Relaxed point defects in Ba2CuO2I (P21/m)

Each is one defect in a periodic cell, named by the atoms that it adds and removes. Nearby atoms may have rearranged, and its site needn't be the most stable one. Unless it was free, the lattice is the bulk crystal's, which may come from another functional.

Ba in place of one O atom (Ba25Cu12I12O23, charge +4), relaxed in r2SCAN:
72
Lattice="11.0651 0 -0.059 0 13.2203 0 -0.39 0 14.0693" pbc="T T T"
O 7.882 1.11 0.514
O 7.891 5.522 0.509
O 7.877 9.894 0.479
Cu 6.283 1.112 1.334
Cu 6.292 5.512 1.335
Cu 6.288 9.893 1.325
I 0.626 1.103 1.536
Ba 8.81 3.332 1.545
Ba 8.898 7.718 1.514
Ba 8.786 12.083 1.512
Ba 3.671 3.325 2
Ba 3.691 12.099 2
Ba 3.614 7.706 2.103
I 0.681 5.409 2.261
I 0.682 10.032 2.252
O 4.901 1.11 2.495
O 4.918 5.494 2.497
O 4.912 9.91 2.487
O 7.749 7.692 3.874
O 7.852 12.099 3.979
O 7.961 3.268 4.056
Ba 6.528 1.082 4.504
Ba 6.529 5.511 4.51
Ba 6.5 9.864 4.523
Ba 0.817 1.015 4.921
Cu 9.192 7.676 4.941
Cu 9.286 12.272 5.019
Cu 9.338 2.999 5.15
I 3.605 7.668 5.829
I 3.655 3.187 5.852
Ba 0.739 5.425 5.9
Ba 0.773 9.907 5.882
I 3.68 12.213 5.865
O 10.637 7.659 5.991
O 10.714 12.449 6.15
O 10.696 2.729 6.37
Cu 3.711 1.096 7.412
I 6.658 1.074 8.186
Ba 9.054 3.696 8.193
O 10.826 5.362 8.228
I 6.548 5.811 8.179
I 6.61 9.75 8.219
Ba 9.268 11.787 8.155
O -0.204 9.95 8.261
Ba 9.726 7.694 8.395
Ba 0.701 1.461 8.609
O 2.98 1.163 9.206
Cu 1.258 5.338 9.277
Cu 1.266 9.999 9.286
Ba 4.27 3.507 9.607
Ba 4.18 11.962 9.613
Ba 3.881 7.727 9.652
O 2.736 5.443 10.282
O 2.735 9.97 10.316
I 10.192 12.358 11.429
I 10.123 3.208 11.483
O 5.859 3.33 11.623
O 5.656 7.725 11.61
O 5.815 12.133 11.613
I 9.972 7.737 12.025
Ba 7.093 1.108 12.082
Ba 7.02 5.6 12.102
Ba 7.001 9.868 12.064
Ba 1.975 1.126 12.61
Ba 1.765 5.522 12.715
Ba 1.749 9.939 12.728
Cu 4.464 3.311 12.762
Cu 4.304 7.73 12.8
Cu 4.429 12.161 12.757
O 2.852 3.291 13.565
O 2.828 12.182 13.575
O 2.731 7.728 13.67

Ba in place of one O atom (Ba25Cu12I12O23, charge +3, atomic moments summing to 0.3 μB), relaxed in r2SCAN:
72
Lattice="11.0651 0 -0.059 0 13.2203 0 -0.39 0 14.0693" pbc="T T T"
O 7.857 1.105 0.476
O 7.884 5.523 0.526
O 7.827 9.868 0.501
Cu 6.245 1.121 1.27
Cu 6.272 5.499 1.322
Cu 6.237 9.861 1.343
Ba 8.795 3.306 1.486
Ba 8.849 7.72 1.541
Ba 8.757 12.072 1.458
I 0.634 1.093 1.734
Ba 3.618 3.291 1.952
Ba 3.671 12.086 2.024
Ba 3.591 7.676 2.098
I 0.655 5.423 2.16
I 0.665 9.982 2.215
O 4.863 1.111 2.433
O 4.872 5.456 2.454
O 4.855 9.876 2.5
O 7.623 12.059 3.836
O 7.665 7.668 3.887
O 7.858 3.269 3.955
Ba 6.474 1.067 4.451
Ba 6.462 5.474 4.486
Ba 6.416 9.842 4.566
Cu 9.061 12.07 4.893
Cu 9.297 3.107 4.985
Cu 9.104 7.63 4.957
Ba 0.661 0.863 5.147
I 3.618 3.182 5.813
Ba 0.708 5.431 5.796
I 3.612 7.633 5.846
Ba 0.719 9.815 5.85
O 10.524 12.101 5.934
I 3.654 12.213 5.904
O 10.541 7.593 6.018
O 10.691 2.94 6.156
Cu 3.79 1.132 7.423
I 6.664 1.037 8.1
Ba 9.052 3.574 8.081
I 6.686 5.893 8.13
O -0.082 5.203 8.306
O -0.094 9.892 8.292
I 6.814 9.919 8.301
Ba 9.638 11.991 8.326
Ba 9.836 7.646 8.475
Ba 1.092 2.481 8.629
O 3.15 1.321 9.23
Cu 1.422 5.484 9.259
Cu 1.362 9.953 9.324
Ba 4.486 3.581 9.612
Ba 4.148 12.059 9.622
Ba 4.043 7.819 9.651
O 2.902 5.546 10.254
O 2.822 9.984 10.363
I 10.057 3.259 11.541
O 5.719 7.705 11.646
O 5.763 12.143 11.641
O 5.874 3.331 11.704
I 9.973 12.088 11.951
Ba 7.085 1.076 12.053
Ba 7.062 5.589 12.131
I 9.978 7.699 12.093
Ba 6.992 9.897 12.084
Ba 1.791 1.043 12.622
Ba 1.814 5.507 12.654
Ba 1.778 9.897 12.734
Cu 4.407 3.243 12.755
Cu 4.364 7.683 12.836
Cu 4.376 12.173 12.781
O 2.772 3.208 13.507
O 2.777 12.167 13.606
O 2.768 7.677 13.669
